Relaxed surfaces of Zr3NiSi3 (C2/m)

Miller indices refer to the conventional cell with roughly a = 9.9 Å, b = 3.8 Å, c = 13.0 Å, beta = 110.2°. A slab's termination, or an adsorbate's site, needn't be the most stable one. Unless it was free, the lattice is the bulk crystal's, which may come from another functional.

A (20-1) slab (6 Ni, 18 Si and 18 Zr atoms), relaxed in r2SCAN:
42
Lattice="3.8533 0 0 1.9267 12.1639 0 0 0 28.1425" pbc="T T F"
Zr 1.927 7.475 7.719
Si 3.853 5.611 7.936
Zr 1.927 11.244 7.861
Zr 3.853 2.84 7.985
Si 1.927 0.956 8.182
Si 3.853 9.346 8.3
Ni 1.927 4.787 8.711
Ni 3.853 7.369 9.594
Si 3.853 11.205 9.909
Si 1.927 2.789 9.961
Zr 3.853 0.892 10.527
Si 1.927 6.56 10.503
Zr 1.927 9.357 10.481
Zr 3.853 4.546 10.763
Zr 3.853 7.438 12.443
Zr 3.853 11.061 12.648
Zr 1.927 2.619 12.747
Si 1.927 5.409 12.763
Si 3.853 0.758 13.301
Si 1.927 9.15 13.281
Ni 3.853 4.647 13.654
Ni 1.927 7.134 14.488
Si 1.927 11.023 14.842
Si 3.853 2.631 14.862
Si 3.853 6.372 15.379
Zr 3.853 9.162 15.395
Zr 1.927 0.72 15.495
Zr 1.927 4.343 15.699
Zr 1.927 7.235 17.379
Si 3.853 5.221 17.64
Zr 1.927 10.89 17.615
Zr 3.853 2.424 17.661
Si 1.927 0.576 18.234
Si 3.853 8.993 18.182
Ni 1.927 4.413 18.549
Ni 3.853 6.995 19.431
Si 1.927 2.435 19.843
Si 3.853 10.826 19.961
Si 1.927 6.17 20.207
Zr 1.927 8.941 20.157
Zr 3.853 0.538 20.282
Zr 3.853 4.306 20.423

A (001) slab (2 Ni, 6 Si and 6 Zr atoms), relaxed in r2SCAN:
14
Lattice="3.8533 0 0 1.9267 4.927 0 0 0 25.3082" pbc="T T F"
Si 1.927 0.629 7.438
Zr 1.927 3.547 7.687
Zr 3.853 1.428 9.309
Si 3.853 4.249 9.456
Zr 1.927 3.458 11.17
Ni 1.927 0.563 11.487
Si 3.853 1.576 12.098
Si 3.853 3.823 13.21
Ni 1.927 4.836 13.821
Zr 1.927 1.941 14.138
Si 3.853 1.15 15.852
Zr 3.853 3.971 15.999
Zr 1.927 1.852 17.621
Si 1.927 4.77 17.87

A (113) slab (10 Ni, 30 Si and 30 Zr atoms), relaxed in r2SCAN:
70
Lattice="5.2903 0 0 0.0611 17.3554 0 0 0 26.3998" pbc="T T F"
Si 1.366 3.581 7.515
Si 2.518 8.73 7.562
Si 3.897 13.864 7.715
Zr 2.452 6.063 7.827
Zr 3.783 11.181 8.014
Zr 5.166 16.312 8.102
Ni 5.098 2.138 8.26
Ni 5.157 5.218 8.396
Zr 5.074 8.038 8.401
Si 1.079 10.479 8.41
Zr 2.501 1.081 8.612
Zr 1.159 13.248 8.611
Si 2.538 15.678 8.621
Si 3.497 3.683 8.671
Si 0.059 0.866 10.023
Si 1.105 6.21 10.11
Si 2.487 11.376 10.331
Zr 1.141 3.49 10.353
Zr 2.437 8.628 10.37
Zr 3.848 13.778 10.516
Ni 3.767 16.695 10.479
Ni 3.829 2.61 10.728
Zr 3.723 5.545 10.825
Zr 5.082 10.707 11.019
Si 4.992 7.954 11.099
Zr 1.179 15.81 11.056
Si 2.229 1.047 11.343
Si 1.158 13.124 11.331
Si 3.975 15.704 12.519
Si 4.971 3.641 12.586
Zr 5.017 0.931 12.783
Si 1.164 8.836 12.822
Zr 1.048 6.067 12.873
Ni 2.359 14.19 13.042
Zr 2.46 11.239 13.063
Zr 2.307 2.979 13.337
Ni 2.408 0.028 13.357
Zr 3.718 8.151 13.527
Si 3.602 5.382 13.578
Zr 5.04 13.287 13.617
Si 5.086 10.577 13.814
Si 0.853 15.869 13.88
Si 3.609 1.093 15.069
Si 2.537 13.171 15.057
Si 5.064 6.263 15.301
Zr 3.648 15.763 15.344
Zr 4.974 3.511 15.381
Zr 1.043 8.673 15.574
Ni 0.938 11.608 15.671
Zr 0.919 0.44 15.884
Ni 1.06 14.878 15.921
Zr 2.329 5.59 16.029
Zr 3.626 10.728 16.047
Si 2.279 2.841 16.069
Si 3.662 8.008 16.289
Si 4.707 13.352 16.376
Si 1.269 10.535 17.728
Zr 3.607 0.97 17.789
Zr 2.265 13.137 17.788
Si 2.29 15.896 17.778
Si 3.687 3.739 17.989
Zr 4.983 6.18 17.999
Ni 4.9 9 18.004
Ni 4.958 12.08 18.14
Zr 4.952 15.262 18.297
Zr 0.984 3.037 18.386
Zr 2.314 8.155 18.573
Si 0.869 0.354 18.685
Si 2.248 5.488 18.838
Si 3.401 10.637 18.885

A (10-1) slab (6 Ni, 18 Si and 18 Zr atoms), relaxed in r2SCAN:
42
Lattice="3.8533 0 0 0 13.2999 0 0 0 27.6015" pbc="T T F"
Si 0 8.905 7.563
Zr 1.927 10.837 7.727
Zr 0 3.594 8.129
Ni 0 6.662 8.178
Si 1.927 5.493 8.416
Si 0 12.473 8.791
Zr 1.927 1.097 9.161
Zr 1.927 8.156 9.468
Si 0 10.123 9.651
Si 1.927 3.669 10.161
Ni 0 2.616 10.71
Zr 0 5.642 10.657
Zr 1.927 11.608 10.918
Si 0 0.315 11.059
Si 1.927 6.973 12.028
Zr 0 8.978 12.143
Ni 1.927 4.662 12.415
Zr 1.927 1.604 12.494
Si 0 3.599 12.948
Si 1.927 10.462 13.436
Zr 0 12.399 13.587
Zr 0 6.201 14.014
Si 1.927 8.137 14.166
Si 0 1.7 14.654
Zr 1.927 3.696 15.107
Ni 1.927 0.637 15.186
Zr 0 9.621 15.459
Si 1.927 11.627 15.574
Si 0 4.984 16.543
Zr 1.927 6.992 16.684
Ni 0 2.683 16.891
Zr 0 12.958 16.945
Si 1.927 1.63 17.44
Si 0 8.476 17.951
Zr 1.927 10.443 18.134
Zr 1.927 4.202 18.441
Si 0 6.126 18.81
Si 1.927 13.106 19.185
Ni 0 11.938 19.424
Zr 0 1.705 19.472
Zr 1.927 7.762 19.875
Si 0 9.694 20.038
